Relaxed surfaces of Y5Si2B8 (P4/mbm)

Miller indices refer to the conventional cell with roughly a = 7.2 Å, c = 8.1 Å. A slab's termination, or an adsorbate's site, needn't be the most stable one. Unless it was free, the lattice is the bulk crystal's, which may come from another functional.

A (001) slab (32 B, 8 Si and 20 Y atoms), relaxed in r2SCAN with the first 24 atoms held:
60
Lattice="7.2376 0 0 0 7.2376 0 0 0 29.2949" pbc="T T F"
B 1.243 0.284 11.71
B 2.961 0.658 11.71
B 6.954 1.243 11.71
B 3.335 2.376 11.71
B 6.579 2.961 11.71
B 4.862 3.335 11.71
B 2.376 3.903 11.71
B 0.658 4.277 11.71
B 3.903 4.862 11.71
B 0.284 5.994 11.71
B 4.277 6.579 11.71
B 5.994 6.954 11.71
B 0 0 13.016
B 3.619 3.619 13.016
Y 4.929 1.31 13.526
Y 1.31 2.309 13.526
Y 5.928 4.929 13.526
Y 2.309 5.928 13.526
Y 0 0 15.769
Si 2.788 0.83 15.769
Si 6.407 2.788 15.769
Y 3.619 3.619 15.769
Si 0.83 4.449 15.769
Si 4.449 6.407 15.769
Y 0 0 7.481
Y 3.619 3.619 7.481
Si 2.81 0.808 7.833
Si 6.429 2.81 7.833
Si 0.808 4.427 7.833
Si 4.427 6.429 7.833
Y 4.949 1.33 9.889
Y 1.33 2.289 9.889
Y 5.908 4.949 9.889
Y 2.289 5.908 9.889
B 0 0 10.402
B 3.619 3.619 10.402
Y 4.927 1.308 18.007
Y 1.308 2.311 18.007
Y 5.93 4.927 18.007
Y 2.311 5.93 18.007
B 0 0 18.499
B 3.619 3.619 18.499
B 1.244 0.287 19.815
B 6.95 1.244 19.815
B 3.332 2.375 19.815
B 4.862 3.332 19.815
B 2.375 3.906 19.815
B 3.906 4.862 19.815
B 0.287 5.994 19.815
B 5.994 6.95 19.815
B 2.953 0.665 19.861
B 6.572 2.953 19.861
B 0.665 4.284 19.861
B 4.284 6.572 19.861
B 0 0 21.116
B 3.619 3.619 21.116
Y 4.98 1.361 21.57
Y 1.361 2.258 21.57
Y 5.877 4.98 21.57
Y 2.258 5.877 21.57
